Relaxed point defects in Ba3ScSb3 (P21/c)

Each is one defect in a periodic cell, named by the atoms that it adds and removes. Nearby atoms may have rearranged, and its site needn't be the most stable one. Unless it was free, the lattice is the bulk crystal's, which may come from another functional.

One interstitial H atom (Ba24HSb24Sc8, charge +1), loosely relaxed in r2SCAN+rVV10:
57
Lattice="9.7458 -8.6276 -0.0033 9.7458 8.6276 -0.0033 -2.2082 0 13.5262" pbc="T T T"
Sb 7.357 0.975 0.123
Sb 17.087 0.964 0.084
Sc 6.535 -5.002 0.495
Sc 6.533 3.636 0.551
Ba 10.513 -6.572 1.039
Ba 10.521 2.03 1.135
Ba 5.59 -1.536 1.617
Ba 15.3 -1.53 1.585
Sb 3.959 3.647 1.883
Sb 13.718 3.654 1.875
Sb 8.395 -3.718 2.171
Sb 8.391 4.987 2.177
Ba 11.362 -2.248 3.016
Ba 11.408 6.357 3.002
Ba 6.886 -6.561 3.699
Ba 7.056 2.047 3.742
Sb 10.021 0.643 4.634
Sb 0.266 0.787 4.629
Sb 14.419 -0.67 4.87
Sb 4.678 -0.648 4.891
H 0.381 -0.935 5.066
Ba 12.794 2.793 5.168
Ba 3.191 2.876 5.188
Ba 7.9 -2.287 5.633
Ba 7.793 6.268 5.637
Sc 11.876 -0.703 6.252
Sc 2.167 -0.632 6.271
Sb 11.024 5.36 6.635
Sb 11.05 -3.362 6.683
Sb 6.231 -5.262 6.834
Sb 6.243 3.364 6.884
Sc 5.428 0.701 7.297
Sc 15.16 0.706 7.258
Ba 9.393 2.29 7.921
Ba 9.382 -6.277 7.996
Ba 4.467 -2.767 8.368
Ba 14.196 -2.755 8.42
Sb 12.608 0.692 8.629
Sb 2.863 0.704 8.651
Sb 7.272 -0.64 8.917
Sb 17.026 -0.627 8.874
Ba 10.262 -2.028 9.796
Ba 10.253 6.61 9.801
Ba 5.917 -6.359 10.489
Ba 5.947 2.266 10.529
Sb 8.921 -4.946 11.382
Sb 8.929 3.688 11.376
Sb 3.595 -3.622 11.643
Sb 13.346 -3.631 11.679
Ba 2.014 1.54 11.946
Ba 11.729 1.542 11.912
Ba 6.796 -2.02 12.391
Ba 6.803 6.604 12.399
Sc 10.779 -3.61 13.014
Sc 10.787 5.019 12.998
Sb 0.221 -0.951 13.442
Sb 9.952 -0.952 13.424

One interstitial H atom (Ba24HSb24Sc8, charge -1), loosely relaxed in r2SCAN+rVV10:
57
Lattice="9.7458 -8.6276 -0.0033 9.7458 8.6276 -0.0033 -2.2082 0 13.5262" pbc="T T T"
Sb 7.353 0.926 0.078
Sb 17.062 0.99 0.085
Sc 6.527 3.601 0.491
Sc 6.44 -5.001 0.55
H 11.112 -3.781 0.676
Ba 10.475 -6.389 1.08
Ba 10.496 2.011 1.111
Ba 15.287 -1.55 1.542
Ba 5.495 -1.481 1.587
Sb 4.052 3.568 1.924
Sb 13.626 3.669 1.864
Sb 8.375 4.96 2.133
Sb 8.186 -3.66 2.276
Ba 11.326 -2.364 2.906
Ba 11.325 6.417 2.99
Ba 7.013 -6.638 3.732
Ba 7.025 2.049 3.72
Sb 0.273 0.647 4.622
Sb 10.018 0.603 4.559
Sb 14.438 -0.696 4.845
Sb 4.682 -0.676 4.89
Ba 12.804 2.776 5.135
Ba 3.091 2.763 5.164
Ba 7.882 -2.288 5.635
Ba 7.884 6.321 5.612
Sc 2.128 -0.708 6.243
Sc 11.873 -0.738 6.174
Sb 11.047 -3.375 6.661
Sb 11.05 5.264 6.681
Sb 6.196 -5.289 6.835
Sb 6.226 3.346 6.849
Sc 15.14 0.671 7.244
Sc 5.422 0.681 7.281
Ba 9.375 -6.355 7.856
Ba 9.376 2.258 7.866
Ba 4.475 -2.773 8.408
Ba 14.18 -2.812 8.4
Sb 12.579 0.645 8.579
Sb 2.855 0.663 8.632
Sb 7.275 -0.656 8.912
Sb 16.985 -0.658 8.889
Ba 10.281 -2.061 9.808
Ba 10.238 6.6 9.777
Ba 5.909 -6.383 10.483
Ba 5.925 2.218 10.518
Sb 8.932 -5.004 11.214
Sb 8.894 3.701 11.341
Sb 13.257 -3.651 11.681
Sb 3.573 -3.611 11.677
Ba 11.734 1.61 11.836
Ba 1.979 1.562 11.904
Ba 6.749 6.606 12.385
Ba 6.892 -2.177 12.557
Sc 10.726 5.044 12.997
Sc 10.543 -3.655 13.139
Sb 0.158 -0.916 13.406
Sb 10.016 -0.866 13.37

One interstitial H atom (Ba48HSb48Sc16, atomic moments summing to 0.4 μB), relaxed in r2SCAN+rVV10:
113
Lattice="0 17.2553 0 -7.5376 8.6276 -13.5229 -19.4916 0 0.0065" pbc="T T T"
Sb -19.695 9.594 -13.433
Sb -9.955 9.595 -13.448
Sb -19.693 18.216 -13.434
Sb -9.945 18.221 -13.431
Sc -20.516 12.254 -13.003
Sc -10.771 12.257 -13.019
Sc -20.514 20.876 -13.002
Sc -10.76 20.883 -12.999
Ba -26.272 10.672 -12.412
Ba -16.527 10.665 -12.393
Ba -26.268 19.282 -12.378
Ba -16.526 19.289 -12.384
Ba -21.474 15.721 -11.908
Ba -11.725 15.723 -11.912
Ba -21.467 24.35 -11.912
Ba -11.722 24.352 -11.914
Sb -23.077 12.267 -11.647
Sb -13.33 12.271 -11.647
Sb -23.074 20.899 -11.64
Sb -13.324 20.896 -11.646
Sb -18.658 13.584 -11.368
Sb -8.919 13.583 -11.382
Sb -18.659 22.211 -11.368
Sb -8.901 22.224 -11.366
Ba -15.668 14.997 -10.496
Ba -5.927 14.973 -10.496
Ba -15.666 23.62 -10.494
Ba -5.884 23.597 -10.508
Ba -19.998 10.678 -9.777
Ba -10.342 10.701 -9.806
Ba -19.999 19.308 -9.773
Ba -10.249 19.307 -9.775
Sb -17.016 9.266 -8.903
Sb -7.275 9.496 -8.936
Sb -17.013 17.896 -8.902
Sb -7.269 17.885 -8.909
Sb -12.599 7.948 -8.634
Sb -22.372 7.96 -8.634
Sb -22.34 16.577 -8.629
Sb -12.594 16.582 -8.631
H -7.003 7.498 -8.483
Ba -14.217 11.411 -8.358
Ba -23.946 20.026 -8.357
Ba -14.198 20.037 -8.365
Ba -23.897 11.438 -8.344
Ba -19.151 6.347 -7.887
Ba -9.366 6.336 -7.889
Ba -19.143 14.977 -7.89
Ba -9.396 14.971 -7.898
Sc -15.156 7.934 -7.274
Sc -5.465 7.935 -7.308
Sc -15.153 16.566 -7.273
Sc -5.407 16.563 -7.279
Sb -6.211 5.234 -6.796
Sb -15.976 5.275 -6.847
Sb -15.976 13.907 -6.846
Sb -6.227 13.905 -6.844
Sb -20.792 11.983 -6.654
Sb -11.055 11.984 -6.672
Sb -20.799 20.613 -6.663
Sb -11.053 20.615 -6.668
Sc -11.865 9.321 -6.25
Sc -21.633 9.319 -6.238
Sc -21.615 17.95 -6.242
Sc -11.869 17.952 -6.243
Ba -17.632 10.907 -5.615
Ba -7.883 10.95 -5.589
Ba -17.632 19.54 -5.621
Ba -7.886 19.542 -5.622
Ba -12.823 5.854 -5.152
Ba -3.096 5.85 -5.16
Ba -12.827 14.481 -5.15
Ba -3.076 14.489 -5.139
Sb -14.424 9.304 -4.886
Sb -4.713 9.301 -4.906
Sb -14.427 17.931 -4.882
Sb -4.68 17.929 -4.889
Sb -19.769 7.989 -4.612
Sb -9.995 7.994 -4.631
Sb -19.757 16.623 -4.608
Sb -10.014 16.619 -4.612
Ba -16.78 6.579 -3.735
Ba -7.014 6.584 -3.729
Ba -16.774 15.208 -3.734
Ba -7.026 15.22 -3.737
Ba -21.11 2.275 -3.026
Ba -11.359 2.266 -3.023
Ba -21.104 10.889 -3.019
Ba -11.361 10.89 -3.023
Sb -18.113 3.678 -2.148
Sb -8.377 3.68 -2.138
Sb -18.115 12.302 -2.142
Sb -8.372 12.31 -2.141
Sb -13.697 4.993 -1.872
Sb -3.959 4.998 -1.878
Sb -13.7 13.618 -1.868
Sb -3.95 13.62 -1.866
Ba -15.303 1.539 -1.606
Ba -5.56 1.546 -1.616
Ba -15.303 10.161 -1.603
Ba -5.555 10.163 -1.609
Ba -10.492 6.596 -1.133
Ba -0.756 6.593 -1.134
Ba -10.498 15.225 -1.132
Ba -0.748 15.231 -1.128
Sc -16.257 5.011 -0.514
Sc -6.514 5.012 -0.514
Sc -16.261 13.64 -0.509
Sc -6.512 13.64 -0.511
Sb -17.081 7.668 -0.076
Sb -7.331 7.672 -0.079
Sb -17.079 16.303 -0.081
Sb -7.331 16.3 -0.083
